Relaxed crystal structures

ZnV2O6 (C2/c), relaxed in r2SCAN+U:
{"group": "C2/c", "cell": {"a": 9.955, "b": 8.937, "c": 5.792, "beta": 110.61}, "sites": [["Zn", "4e", 0, 0.0858, 0.25], ["V", "8f", 0.2039, 0.4092, 0.2446], ["O", "8f", 0.1157, 0.0798, 0.6415], ["O", "8f", 0.14, 0.4901, 0.9477], ["O", "8f", 0.1486, 0.2347, 0.2279]]}
